Relaxed surfaces of Al3Ti5Bi (I4/mmm)

Miller indices refer to the conventional cell with roughly a = 4.0 Å, c = 39.0 Å. A slab's termination, or an adsorbate's site, needn't be the most stable one. Unless it was free, the lattice is the bulk crystal's, which may come from another functional.

A (001) slab (12 Al, 4 Bi and 20 Ti atoms), relaxed in r2SCAN:
36
Lattice="4.0216 0 0 0 4.0216 0 0 0 51.0454" pbc="T T F"
Bi 0 0 7.441
Ti 2.011 2.011 7.712
Ti 2.011 0 9.771
Ti 0 2.011 9.771
Al 0 0 11.791
Al 2.011 2.011 11.777
Ti 2.011 0 13.771
Ti 0 2.011 13.771
Al 0 0 15.788
Al 2.011 2.011 15.788
Ti 2.011 0 17.803
Ti 0 2.011 17.803
Al 0 0 19.795
Al 2.011 2.011 19.808
Ti 2.011 0 21.768
Ti 0 2.011 21.768
Bi 0 0 23.924
Ti 2.011 2.011 24.24
Ti 0 0 26.803
Bi 2.011 2.011 27.12
Ti 2.011 0 29.276
Ti 0 2.011 29.276
Al 0 0 31.236
Al 2.011 2.011 31.249
Ti 2.011 0 33.241
Ti 0 2.011 33.241
Al 0 0 35.257
Al 2.011 2.011 35.256
Ti 2.011 0 37.273
Ti 0 2.011 37.273
Al 0 0 39.267
Al 2.011 2.011 39.253
Ti 2.011 0 41.274
Ti 0 2.011 41.274
Ti 0 0 43.333
Bi 2.011 2.011 43.603

A (118) slab (60 Al, 20 Bi and 100 Ti atoms), relaxed in r2SCAN:
180
Lattice="5.6874 0 0 0 45.0799 0 0 0 26.1306" pbc="T T F"
Bi 0 18.372 6.869
Bi 2.844 40.912 6.869
Ti 2.844 18.497 7.659
Ti 0 41.037 7.659
Al 0 13.424 7.795
Al 2.844 13.398 7.773
Ti 1.434 15.915 7.752
Ti 4.254 15.915 7.752
Al 0 35.938 7.773
Al 2.844 35.964 7.795
Ti 1.41 38.455 7.752
Ti 4.277 38.455 7.752
Al 0 8.538 8.216
Al 2.844 8.538 8.21
Ti 1.422 11.026 8.17
Ti 4.266 11.026 8.17
Al 0 31.078 8.21
Al 2.844 31.078 8.216
Ti 1.422 33.566 8.17
Ti 4.266 33.566 8.17
Al 0 3.623 8.481
Al 2.844 3.649 8.484
Ti 1.422 6.119 8.47
Ti 4.266 6.119 8.47
Bi 2.844 21.32 8.453
Al 0 26.189 8.484
Al 2.844 26.163 8.481
Ti 1.422 28.659 8.47
Ti 4.265 28.659 8.47
Bi 0 43.86 8.453
Ti 0 20.892 8.668
Ti 2.844 43.432 8.668
Ti 1.501 1.243 8.793
Ti 4.187 1.243 8.793
Ti 1.343 23.783 8.793
Ti 4.345 23.783 8.793
Ti 0 17.35 9.682
Ti 2.844 39.89 9.682
Bi 2.844 17.036 10.022
Bi 0 39.576 10.022
Ti 1.432 14.477 10.06
Ti 4.255 14.477 10.06
Ti 1.412 37.017 10.06
Ti 4.276 37.017 10.06
Al 0 12.076 10.315
Al 2.844 12.08 10.329
Al 0 34.62 10.329
Al 2.844 34.616 10.315
Ti 1.421 9.663 10.513
Ti 4.267 9.663 10.513
Ti 1.423 32.203 10.513
Ti 4.265 32.203 10.513
Al 0 7.188 10.645
Al 2.844 7.188 10.649
Al 0 29.728 10.649
Al 2.844 29.728 10.645
Ti 1.42 4.732 10.797
Ti 4.268 4.732 10.797
Ti 1.424 27.272 10.797
Ti 4.263 27.272 10.797
Al 0 2.276 10.94
Al 2.844 24.816 10.94
Al 2.844 2.273 10.976
Al 0 24.813 10.976
Ti 2.844 19.679 11.06
Ti 1.443 22.35 11.083
Ti 4.244 22.35 11.083
Ti 0 42.219 11.06
Ti 1.401 44.89 11.083
Ti 4.287 44.89 11.083
Bi 0 19.806 11.238
Bi 2.844 42.346 11.238
Bi 0 15.675 12.321
Bi 2.844 38.215 12.321
Ti 1.415 13.074 12.541
Ti 4.272 13.074 12.541
Ti 1.429 35.614 12.541
Ti 4.259 35.614 12.541
Ti 2.844 15.782 12.577
Ti 0 38.322 12.577
Al 0 10.67 12.779
Al 2.844 10.664 12.768
Al 0 33.204 12.768
Al 2.844 33.21 12.779
Ti 1.422 8.203 12.902
Ti 4.265 8.203 12.902
Ti 1.422 30.743 12.902
Ti 4.266 30.743 12.902
Al 0 5.74 13.065
Al 2.844 5.74 13.065
Al 0 28.28 13.065
Al 2.844 28.28 13.065
Ti 1.422 3.277 13.228
Ti 4.265 3.277 13.228
Ti 1.422 25.817 13.228
Ti 4.266 25.817 13.228
Al 0 0.811 13.351
Al 2.844 0.817 13.363
Al 0 23.357 13.363
Al 2.844 23.351 13.351
Ti 0 18.238 13.554
Ti 1.429 20.946 13.59
Ti 4.259 20.946 13.59
Ti 2.844 40.778 13.554
Ti 1.415 43.486 13.59
Ti 4.272 43.486 13.59
Bi 2.844 18.345 13.809
Bi 0 40.885 13.809
Bi 2.844 14.214 14.892
Bi 0 36.754 14.892
Ti 1.401 11.671 15.048
Ti 4.287 11.671 15.048
Ti 1.443 34.211 15.048
Ti 4.244 34.211 15.048
Ti 0 14.341 15.071
Ti 2.844 36.881 15.071
Al 0 9.205 15.191
Al 2.844 9.208 15.155
Al 0 31.748 15.155
Al 2.844 31.745 15.191
Ti 1.42 6.749 15.334
Ti 4.268 6.749 15.334
Ti 1.424 29.289 15.334
Ti 4.263 29.289 15.334
Al 0 4.292 15.486
Al 2.844 4.293 15.482
Al 0 26.833 15.482
Al 2.844 26.832 15.486
Ti 1.421 1.818 15.617
Ti 4.267 1.818 15.617
Ti 1.423 24.358 15.617
Ti 4.265 24.358 15.617
Al 0 21.94 15.802
Al 2.844 21.945 15.815
Al 0 44.485 15.815
Al 2.844 44.48 15.802
Bi 0 16.984 16.108
Ti 1.412 19.544 16.071
Ti 4.276 19.544 16.071
Bi 2.844 39.524 16.108
Ti 1.432 42.084 16.071
Ti 4.255 42.084 16.071
Ti 2.844 16.671 16.449
Ti 0 39.211 16.449
Ti 1.501 10.237 17.338
Ti 4.187 10.237 17.338
Ti 1.343 32.777 17.338
Ti 4.345 32.777 17.338
Ti 2.844 13.128 17.463
Ti 0 35.668 17.463
Al 2.844 7.831 17.646
Al 0 7.858 17.65
Al 0 30.371 17.646
Al 2.844 30.398 17.65
Ti 1.422 5.362 17.66
Ti 4.266 5.362 17.66
Bi 0 12.701 17.677
Ti 1.422 27.902 17.66
Ti 4.265 27.902 17.66
Bi 2.844 35.241 17.677
Al 0 2.943 17.915
Al 2.844 2.943 17.921
Al 0 25.483 17.921
Al 2.844 25.483 17.915
Ti 1.422 0.455 17.961
Ti 4.266 0.455 17.961
Ti 1.422 22.995 17.961
Ti 4.266 22.995 17.961
Al 2.844 20.596 18.335
Al 0 43.136 18.335
Ti 1.41 18.105 18.379
Ti 4.277 18.105 18.379
Al 0 20.622 18.358
Ti 1.434 40.645 18.379
Ti 4.254 40.645 18.379
Al 2.844 43.162 18.358
Ti 0 15.523 18.472
Ti 2.844 38.063 18.472
Bi 2.844 15.648 19.261
Bi 0 38.188 19.261

A (101) slab (36 Al, 12 Bi and 60 Ti atoms), relaxed in r2SCAN with the first 50 atoms held:
108
Lattice="4.0216 0 0 0 39.1258 0 0 0 28.4366" pbc="T T F"
Ti 2.011 12.996 11.604
Ti 0 32.559 11.604
Al 0 14.947 11.805
Al 2.011 34.51 11.805
Ti 2.011 16.945 12.012
Ti 0 36.508 12.012
Al 0 18.943 12.218
Al 2.011 38.506 12.218
Ti 0 1.378 12.425
Ti 2.011 20.94 12.425
Al 2.011 3.376 12.631
Al 0 22.939 12.631
Ti 0 5.327 12.833
Ti 2.011 24.89 12.833
Ti 2.011 7.778 13.086
Ti 0 27.341 13.086
Bi 2.011 10.645 13.382
Bi 0 30.208 13.382
Ti 0 12.789 13.604
Ti 2.011 32.352 13.604
Al 2.011 14.754 13.807
Al 0 34.317 13.807
Ti 0 16.739 14.012
Ti 2.011 36.301 14.012
Al 2.011 18.736 14.218
Al 0 38.299 14.218
Ti 2.011 1.171 14.425
Ti 0 20.734 14.425
Al 0 3.155 14.63
Al 2.011 22.718 14.63
Ti 2.011 5.12 14.833
Ti 0 24.683 14.833
Bi 0 7.264 15.054
Bi 2.011 26.827 15.054
Ti 0 10.131 15.351
Ti 2.011 29.694 15.351
Ti 2.011 12.582 15.604
Ti 0 32.145 15.604
Al 0 14.533 15.806
Al 2.011 34.096 15.806
Ti 2.011 16.532 16.012
Ti 0 36.095 16.012
Al 0 18.529 16.218
Al 2.011 38.092 16.218
Ti 0 0.964 16.425
Ti 2.011 20.527 16.425
Al 2.011 2.963 16.631
Al 0 22.526 16.631
Ti 0 4.914 16.833
Ti 2.011 24.477 16.833
Ti 2.011 31.464 7.307
Ti 0 33.198 7.573
Al 2.011 34.992 7.813
Ti 0 36.932 8.092
Al 2.011 38.924 8.295
Ti 0 1.807 8.513
Al 2.011 3.853 8.677
Ti 0 5.818 8.885
Ti 2.011 7.984 9.068
Bi 2.011 11.047 9.126
Bi 0 30.557 9.186
Ti 2.011 32.787 9.638
Ti 0 13.148 9.729
Al 0 34.759 9.815
Al 2.011 15.164 9.852
Ti 2.011 36.689 10.028
Ti 0 17.147 10.083
Al 0 38.723 10.218
Al 2.011 19.14 10.266
Ti 2.011 1.626 10.422
Ti 0 21.125 10.497
Al 0 3.608 10.604
Al 2.011 23.123 10.675
Ti 2.011 5.59 10.9
Bi 2.011 27.261 10.876
Bi 0 7.76 11.049
Ti 0 25.129 10.987
Ti 0 10.65 11.284
Ti 2.011 30.201 11.294
Ti 0 26.834 17.142
Ti 2.011 7.258 17.152
Bi 2.011 10.149 17.387
Ti 2.011 31.906 17.45
Ti 0 12.319 17.537
Bi 0 29.774 17.56
Al 2.011 14.301 17.832
Al 0 33.912 17.761
Ti 2.011 35.91 17.939
Ti 0 16.283 18.015
Al 2.011 18.313 18.218
Al 0 37.895 18.17
Ti 2.011 0.762 18.353
Ti 0 20.346 18.409
Al 0 2.746 18.584
Al 2.011 22.277 18.622
Ti 2.011 4.762 18.708
Ti 0 24.248 18.798
Bi 0 6.862 19.311
Bi 2.011 26.477 19.25
Ti 0 9.926 19.369
Ti 2.011 12.091 19.552
Al 0 14.056 19.76
Ti 2.011 16.103 19.923
Al 0 18.111 20.141
Ti 2.011 20.103 20.344
Al 0 22.043 20.623
Ti 2.011 23.837 20.863
Ti 0 25.571 21.13

A (116) slab (48 Al, 16 Bi and 80 Ti atoms, net moment 1.8 μB), relaxed in r2SCAN with the first 52 atoms held:
144
Lattice="5.6874 0 0 0 42.4944 0 0 0 25.1176" pbc="T T F"
Ti 1.422 9.492 10.965
Ti 4.266 9.492 10.965
Ti 1.422 30.739 10.965
Ti 4.266 30.739 10.965
Al 0 20.346 11.066
Al 2.844 20.359 11.072
Al 0 41.593 11.066
Al 2.844 41.606 11.072
Ti 2.844 6.664 11.277
Ti 2.844 27.911 11.277
Bi 0 6.947 11.401
Bi 0 28.194 11.401
Ti 1.422 17.948 11.567
Ti 4.266 17.948 11.567
Ti 1.422 39.196 11.567
Ti 4.266 39.196 11.567
Al 0 15.538 12.063
Al 2.844 15.538 12.063
Al 0 36.785 12.063
Al 2.844 36.785 12.063
Ti 1.422 13.128 12.559
Ti 4.266 13.128 12.559
Ti 1.422 34.375 12.559
Ti 4.266 34.375 12.559
Bi 0 2.882 12.724
Bi 0 24.13 12.724
Ti 2.844 3.165 12.849
Ti 2.844 24.413 12.849
Al 0 10.73 13.06
Al 2.844 10.717 13.054
Al 0 31.977 13.06
Al 2.844 31.964 13.054
Ti 1.422 0.338 13.161
Ti 4.266 0.338 13.161
Ti 1.422 21.585 13.161
Ti 4.266 21.585 13.161
Ti 1.422 8.35 13.569
Ti 4.266 8.35 13.569
Ti 1.422 29.597 13.569
Ti 4.266 29.597 13.569
Al 0 19.217 13.676
Al 2.844 19.204 13.67
Al 0 40.465 13.676
Al 2.844 40.452 13.67
Ti 0 5.522 13.882
Ti 0 26.769 13.882
Bi 2.844 5.805 14.006
Bi 2.844 27.052 14.006
Ti 1.422 16.807 14.171
Ti 4.266 16.807 14.171
Ti 1.422 38.054 14.171
Ti 4.266 38.054 14.171
Bi 0 5.046 7.026
Bi 0 26.331 7.111
Ti 1.423 15.29 7.561
Ti 4.264 15.29 7.561
Ti 2.844 5.231 7.754
Al 0 12.887 7.8
Al 2.844 12.859 7.815
Ti 2.844 26.621 7.79
Al 2.844 34.142 7.983
Al 0 34.203 7.978
Ti 1.419 2.672 8.129
Ti 4.268 2.672 8.129
Ti 1.382 23.883 8.112
Ti 4.305 23.883 8.112
Al 0 0.179 8.444
Al 2.844 0.151 8.429
Al 0 21.405 8.402
Al 2.844 21.401 8.416
Bi 2.844 8.06 8.529
Ti 1.341 10.543 8.459
Ti 4.346 10.543 8.459
Bi 2.844 29.4 8.513
Ti 1.328 31.867 8.455
Ti 4.36 31.867 8.455
Ti 0 7.636 8.679
Ti 0 28.942 8.704
Ti 1.415 19.059 9.025
Ti 4.272 19.059 9.025
Ti 1.418 40.3 9.064
Ti 4.269 40.3 9.064
Al 0 37.835 9.409
Al 2.844 37.839 9.411
Al 0 16.662 9.49
Al 2.844 16.666 9.488
Ti 0 4.347 9.956
Ti 1.424 14.254 9.965
Ti 4.263 14.254 9.965
Ti 1.428 35.485 9.972
Ti 4.259 35.485 9.972
Ti 0 25.593 10.061
Bi 2.844 4.036 10.224
Bi 2.844 25.278 10.205
Al 2.844 11.854 10.443
Al 0 11.859 10.48
Ti 1.415 22.725 10.547
Ti 4.273 22.725 10.547
Al 0 33.113 10.506
Al 2.844 33.099 10.473
Ti 1.434 1.489 10.577
Ti 4.253 1.489 10.577
Al 0 14.401 14.627
Al 2.844 14.399 14.628
Al 0 35.652 14.657
Al 2.844 35.652 14.661
Ti 1.419 33.221 15.147
Ti 4.268 33.221 15.147
Ti 1.417 12.008 15.154
Ti 4.27 12.008 15.154
Ti 0 2.084 15.423
Ti 0 23.338 15.415
Bi 2.844 1.693 15.65
Bi 2.844 22.96 15.612
Al 0 9.649 15.734
Al 2.844 9.644 15.735
Ti 1.339 20.493 15.677
Ti 4.348 20.493 15.677
Al 0 30.822 15.661
Al 2.844 30.821 15.667
Ti 1.307 41.755 15.683
Ti 4.381 41.755 15.683
Ti 1.369 7.206 16.022
Ti 4.318 7.206 16.022
Ti 1.382 28.426 16.068
Ti 4.305 28.426 16.068
Al 2.844 18.192 16.334
Al 0 39.436 16.326
Al 2.844 39.481 16.295
Ti 2.844 4.453 16.393
Al 0 18.16 16.352
Ti 2.844 25.716 16.398
Ti 1.423 15.702 16.65
Ti 4.264 15.702 16.65
Ti 1.424 36.994 16.655
Ti 4.263 36.994 16.655
Bi 0 4.739 16.939
Bi 0 25.972 16.947
Al 0 13.362 17.128
Al 2.844 13.357 17.123
Al 2.844 34.644 17.287
Al 0 34.653 17.296
Ti 1.418 32.24 17.571
Ti 4.27 32.24 17.571

A (116) slab (48 Al, 16 Bi and 80 Ti atoms), relaxed in r2SCAN with the first 52 atoms held:
144
Lattice="5.6874 0 0 0 42.4944 0 0 0 24.952" pbc="T T F"
Ti 1.422 18.626 10.799
Ti 4.266 18.626 10.799
Ti 1.422 39.873 10.799
Ti 4.266 39.873 10.799
Al 0 8.233 10.9
Al 2.844 8.246 10.906
Al 0 29.481 10.9
Al 2.844 29.494 10.906
Ti 2.844 15.798 11.112
Ti 2.844 37.045 11.112
Bi 0 16.081 11.236
Bi 0 37.328 11.236
Ti 1.422 5.836 11.401
Ti 4.266 5.836 11.401
Ti 1.422 27.083 11.401
Ti 4.266 27.083 11.401
Al 0 3.425 11.897
Al 2.844 3.425 11.897
Al 0 24.673 11.897
Al 2.844 24.673 11.897
Ti 1.422 1.015 12.393
Ti 4.266 1.015 12.393
Ti 1.422 22.262 12.393
Ti 4.266 22.262 12.393
Bi 0 12.017 12.559
Bi 0 33.264 12.559
Ti 2.844 12.3 12.683
Ti 2.844 33.547 12.683
Al 0 19.865 12.894
Al 2.844 19.852 12.889
Al 0 41.112 12.894
Al 2.844 41.099 12.889
Ti 1.422 9.472 12.996
Ti 4.266 9.472 12.996
Ti 1.422 30.719 12.996
Ti 4.266 30.719 12.996
Ti 1.422 17.484 13.403
Ti 4.266 17.484 13.403
Ti 1.422 38.731 13.403
Ti 4.266 38.731 13.403
Al 0 7.105 13.51
Al 2.844 7.092 13.505
Al 2.844 28.339 13.505
Al 0 28.352 13.51
Ti 0 14.656 13.716
Ti 0 35.904 13.716
Bi 2.844 14.939 13.84
Bi 2.844 36.187 13.84
Ti 1.422 4.694 14.006
Ti 4.266 4.694 14.006
Ti 1.422 25.941 14.006
Ti 4.266 25.941 14.006
Bi 0 14.204 6.942
Bi 0 35.451 6.942
Ti 2.844 14.498 7.618
Ti 2.844 35.746 7.618
Al 0 0.832 7.81
Al 2.844 0.774 7.814
Al 2.844 22.021 7.814
Al 0 22.079 7.81
Ti 1.384 11.757 7.947
Ti 4.303 11.757 7.947
Ti 1.384 33.004 7.947
Ti 4.303 33.004 7.947
Al 0 9.279 8.243
Al 0 30.526 8.243
Al 2.844 9.275 8.255
Bi 2.844 17.276 8.347
Ti 1.329 19.743 8.288
Ti 4.358 19.743 8.288
Al 2.844 30.522 8.255
Bi 2.844 38.524 8.347
Ti 1.329 40.991 8.288
Ti 4.358 40.991 8.288
Ti 0 16.815 8.535
Ti 0 38.062 8.535
Ti 1.419 6.931 8.906
Ti 4.269 6.931 8.906
Ti 1.419 28.178 8.906
Ti 4.269 28.178 8.906
Al 0 4.467 9.251
Al 2.844 4.47 9.257
Al 0 25.714 9.251
Al 2.844 25.718 9.257
Ti 1.427 2.116 9.803
Ti 4.26 2.116 9.803
Ti 1.427 23.363 9.803
Ti 4.26 23.363 9.803
Ti 0 13.477 9.899
Ti 0 34.725 9.899
Bi 2.844 13.163 10.036
Bi 2.844 34.41 10.036
Al 0 20.995 10.339
Al 2.844 20.983 10.307
Al 0 42.243 10.339
Al 2.844 42.23 10.307
Ti 1.417 10.611 10.384
Ti 4.27 10.611 10.384
Ti 1.417 31.858 10.384
Ti 4.27 31.858 10.384
Al 0 2.292 14.493
Al 2.844 2.29 14.496
Al 0 23.539 14.493
Al 2.844 23.537 14.496
Ti 1.418 21.107 14.983
Ti 4.269 21.107 14.983
Ti 1.418 42.354 14.983
Ti 4.269 42.354 14.983
Ti 0 11.238 15.252
Ti 0 32.486 15.252
Bi 2.844 10.88 15.447
Bi 2.844 32.127 15.447
Ti 1.34 8.41 15.505
Ti 4.348 8.41 15.505
Al 0 18.701 15.496
Al 2.844 18.708 15.5
Ti 1.34 29.658 15.505
Ti 4.348 29.658 15.505
Al 0 39.948 15.496
Al 2.844 39.956 15.5
Ti 1.397 16.306 15.917
Ti 4.29 16.306 15.917
Ti 1.397 37.553 15.917
Ti 4.29 37.553 15.917
Al 2.844 6.109 16.143
Al 2.844 27.356 16.143
Al 0 6.078 16.161
Ti 2.844 13.65 16.247
Al 0 27.326 16.161
Ti 2.844 34.898 16.247
Ti 1.422 3.639 16.49
Ti 4.265 3.639 16.49
Ti 1.422 24.886 16.49
Ti 4.265 24.886 16.49
Bi 0 13.862 16.791
Bi 0 35.109 16.791
Al 0 1.292 17.13
Al 2.844 1.284 17.123
Al 0 22.539 17.13
Al 2.844 22.532 17.123
Ti 1.417 20.124 17.402
Ti 4.271 20.124 17.402
Ti 1.417 41.371 17.402
Ti 4.271 41.371 17.402

A (116) slab (48 Al, 16 Bi and 80 Ti atoms), relaxed in r2SCAN with the first 60 atoms held:
144
Lattice="5.6874 0 0 0 42.4944 0 0 0 25.1176" pbc="T T F"
Bi 2.844 10.875 10.616
Bi 2.844 32.122 10.616
Ti 0 11.158 10.74
Ti 0 32.405 10.74
Al 0 18.71 10.946
Al 0 39.957 10.946
Al 2.844 18.723 10.952
Al 2.844 39.97 10.952
Ti 1.422 8.33 11.053
Ti 4.266 8.33 11.053
Ti 1.422 29.577 11.053
Ti 4.266 29.577 11.053
Ti 1.422 16.342 11.46
Ti 4.266 16.342 11.46
Ti 1.422 37.59 11.46
Ti 4.266 37.59 11.46
Al 0 5.95 11.562
Al 2.844 5.963 11.567
Al 0 27.197 11.562
Al 2.844 27.21 11.567
Ti 2.844 13.515 11.773
Ti 2.844 34.762 11.773
Bi 0 13.798 11.897
Bi 0 35.045 11.897
Ti 1.422 3.552 12.063
Ti 4.266 3.552 12.063
Ti 1.422 24.799 12.063
Ti 4.266 24.799 12.063
Al 0 1.142 12.559
Al 2.844 1.142 12.559
Al 0 22.389 12.559
Al 2.844 22.389 12.559
Ti 1.422 19.979 13.055
Ti 4.266 19.979 13.055
Ti 1.422 41.226 13.055
Ti 4.266 41.226 13.055
Bi 0 9.733 13.22
Bi 0 30.98 13.22
Ti 2.844 10.016 13.344
Ti 2.844 31.263 13.344
Al 0 17.581 13.556
Al 2.844 17.568 13.55
Al 0 38.828 13.556
Al 2.844 38.815 13.55
Ti 1.422 7.188 13.657
Ti 4.266 7.188 13.657
Ti 1.422 28.436 13.657
Ti 4.266 28.436 13.657
Ti 1.422 15.201 14.065
Ti 4.266 15.201 14.065
Ti 1.422 36.448 14.065
Ti 4.266 36.448 14.065
Al 0 4.821 14.172
Al 2.844 4.808 14.166
Al 0 26.068 14.172
Al 2.844 26.055 14.166
Ti 0 12.373 14.378
Ti 0 33.62 14.378
Bi 2.844 12.656 14.502
Bi 2.844 33.903 14.502
Al 0 24.558 7.498
Al 2.844 24.564 7.503
Bi 0 11.916 7.676
Bi 0 33.165 7.668
Ti 1.424 22.213 7.965
Ti 4.263 22.213 7.965
Ti 1.424 0.908 8.056
Ti 4.264 0.908 8.056
Ti 2.844 12.224 8.221
Ti 2.844 33.46 8.219
Al 2.844 19.719 8.283
Al 0 19.754 8.261
Al 0 41 8.28
Al 2.844 40.969 8.306
Ti 1.373 9.452 8.603
Ti 4.314 9.452 8.603
Ti 1.372 30.711 8.599
Ti 4.315 30.711 8.599
Al 0 6.994 8.9
Al 2.844 6.991 8.915
Ti 1.336 17.431 8.947
Ti 4.352 17.431 8.947
Al 0 28.271 8.887
Al 2.844 28.277 8.885
Ti 1.338 38.664 8.949
Ti 4.35 38.664 8.949
Bi 2.844 14.97 9.014
Bi 2.844 36.204 9.023
Ti 0 14.562 9.202
Ti 0 35.795 9.199
Ti 1.416 4.651 9.524
Ti 4.272 4.651 9.524
Ti 1.417 25.912 9.472
Ti 4.27 25.912 9.472
Al 0 2.265 9.991
Al 2.844 2.268 9.99
Al 0 23.511 9.994
Al 2.844 23.513 9.993
Ti 1.423 21.094 10.436
Ti 4.265 21.094 10.436
Ti 1.423 42.354 10.457
Ti 4.264 42.354 10.457
Ti 1.423 2.437 14.681
Ti 4.265 2.437 14.681
Ti 1.423 23.671 14.661
Ti 4.264 23.671 14.661
Al 0 0.02 15.124
Al 2.844 0.017 15.124
Al 0 21.266 15.126
Al 2.844 21.263 15.128
Ti 1.416 18.88 15.594
Ti 4.272 18.88 15.594
Ti 1.417 40.113 15.646
Ti 4.27 40.113 15.646
Ti 0 8.969 15.915
Ti 0 30.23 15.918
Bi 2.844 8.56 16.104
Bi 2.844 29.821 16.095
Ti 1.336 6.1 16.17
Ti 4.352 6.1 16.17
Al 0 16.536 16.218
Al 2.844 16.54 16.203
Ti 1.338 27.361 16.168
Ti 4.35 27.361 16.168
Al 2.844 37.749 16.233
Al 0 37.754 16.23
Ti 1.373 14.079 16.515
Ti 4.314 14.079 16.515
Ti 1.372 35.315 16.519
Ti 4.315 35.315 16.519
Al 2.844 3.812 16.835
Al 0 25.025 16.837
Al 2.844 25.057 16.812
Al 0 3.777 16.857
Ti 2.844 11.307 16.897
Ti 2.844 32.565 16.9
Ti 1.424 22.623 17.062
Ti 4.263 22.623 17.062
Ti 1.424 1.317 17.153
Ti 4.263 1.317 17.153
Bi 0 11.614 17.441
Bi 0 32.86 17.45
Al 0 41.468 17.619
Al 2.844 41.461 17.615

A (115) slab (48 Al, 16 Bi and 80 Ti atoms, net moment 4.6 μB), relaxed in r2SCAN with the first 54 atoms held:
144
Lattice="5.6874 0 0 2.8437 41.4345 0 0 0 25.307" pbc="T T F"
Ti 1.422 16.077 10.683
Ti 4.266 16.077 10.683
Ti 4.266 41.012 10.71
Ti 7.109 41.012 10.71
Ti 1.422 8.055 10.78
Ti 4.266 8.055 10.78
Ti 4.266 24.555 10.753
Ti 7.109 24.555 10.753
Ti 2.844 13.275 11.173
Bi 5.687 13.565 11.279
Al 2.844 5.725 11.443
Al 5.687 5.712 11.438
Al 2.844 22.181 11.4
Al 5.687 22.181 11.4
Al 2.844 38.637 11.357
Al 5.687 38.65 11.361
Bi 5.687 30.797 11.52
Ti 2.844 31.087 11.626
Ti 1.422 19.807 12.046
Ti 4.266 19.807 12.046
Ti 4.266 36.307 12.019
Ti 7.109 36.307 12.019
Ti 1.422 3.35 12.089
Ti 4.266 3.35 12.089
Ti 4.266 28.285 12.116
Ti 7.109 28.285 12.116
Ti 5.687 33.504 12.509
Bi 2.844 33.794 12.615
Al 2.844 0.976 12.735
Al 5.687 0.976 12.735
Al 2.844 17.432 12.692
Al 5.687 17.445 12.697
Al 2.844 25.941 12.773
Al 5.687 25.954 12.778
Bi 5.687 9.592 12.855
Ti 2.844 9.882 12.961
Ti 1.422 15.102 13.355
Ti 4.266 15.102 13.355
Ti 4.266 23.579 13.424
Ti 7.109 23.579 13.424
Ti 4.266 40.036 13.381
Ti 7.109 40.036 13.381
Ti 1.422 7.079 13.451
Ti 4.266 7.079 13.451
Ti 5.687 12.299 13.844
Bi 2.844 12.589 13.95
Al 2.844 37.675 14.032
Al 5.687 37.661 14.028
Al 2.844 4.736 14.109
Al 5.687 4.749 14.114
Al 2.844 21.205 14.071
Al 5.687 21.205 14.071
Bi 2.844 29.821 14.191
Ti 5.687 30.111 14.297
Bi 5.687 11.449 7.111
Al 2.844 2.84 7.547
Al 5.687 2.833 7.542
Al 2.844 19.3 7.48
Al 5.687 19.363 7.475
Al 2.844 27.764 7.568
Al 5.687 27.827 7.584
Ti 2.844 11.772 7.78
Ti 1.329 17.064 8.105
Ti 4.358 17.064 8.105
Ti 1.424 0.527 8.168
Ti 4.264 0.527 8.168
Ti 4.27 25.467 8.201
Ti 7.105 25.467 8.201
Ti 1.381 9.077 8.269
Ti 4.307 9.077 8.269
Bi 2.844 14.594 8.327
Ti 5.687 14.149 8.538
Bi 2.844 31.761 8.546
Al 2.844 39.529 8.619
Al 5.687 39.498 8.639
Al 2.844 6.645 8.697
Al 5.687 6.643 8.704
Al 2.844 23.035 8.707
Al 5.687 23.034 8.71
Ti 5.687 31.968 9.032
Ti 1.417 4.317 9.425
Ti 4.27 4.317 9.425
Ti 1.426 20.735 9.398
Ti 4.261 20.735 9.398
Ti 4.221 29.304 9.444
Ti 7.153 29.304 9.444
Ti 4.183 37.239 9.439
Ti 7.191 37.239 9.439
Bi 5.687 34.776 9.675
Ti 2.844 34.444 9.892
Al 2.844 18.395 10.037
Al 2.844 1.956 10.102
Al 5.687 1.954 10.103
Ti 5.687 10.897 10.103
Al 5.687 18.41 10.073
Al 2.844 26.927 10.128
Al 5.687 26.928 10.121
Bi 2.844 10.589 10.273
Ti 1.42 18.817 14.696
Ti 4.267 18.817 14.696
Ti 4.258 35.334 14.699
Ti 7.117 35.334 14.699
Ti 1.423 2.383 14.752
Ti 4.264 2.383 14.752
Ti 4.285 27.373 14.825
Ti 7.09 27.373 14.825
Bi 5.687 32.809 15.202
Ti 2.844 32.515 15.346
Al 2.844 0.008 15.374
Al 5.687 0.012 15.372
Al 5.687 16.448 15.363
Al 2.844 16.454 15.37
Al 2.844 25.01 15.367
Al 5.687 25.007 15.409
Ti 5.687 8.992 15.595
Bi 2.844 8.64 15.8
Ti 1.397 14.08 15.937
Ti 4.29 14.08 15.937
Ti 1.343 6.172 16.026
Ti 4.344 6.172 16.026
Ti 4.266 22.681 16.017
Ti 7.109 22.681 16.017
Ti 4.258 39.088 15.988
Ti 7.116 39.088 15.988
Ti 2.844 11.459 16.434
Al 2.844 20.369 16.727
Al 5.687 20.373 16.737
Al 5.687 36.791 16.744
Al 2.844 3.903 16.81
Al 5.687 3.877 16.835
Al 2.844 36.788 16.758
Ti 2.844 29.201 16.93
Bi 5.687 11.7 16.969
Ti 1.423 1.493 17.216
Ti 4.264 1.493 17.216
Ti 1.416 17.985 17.18
Ti 4.271 17.985 17.18
Bi 5.687 28.849 17.178
Ti 4.225 34.339 17.201
Ti 7.149 34.339 17.201
Ti 4.195 26.4 17.287
Ti 7.18 26.4 17.287
Ti 5.687 31.645 17.705
Bi 2.844 31.95 18.342
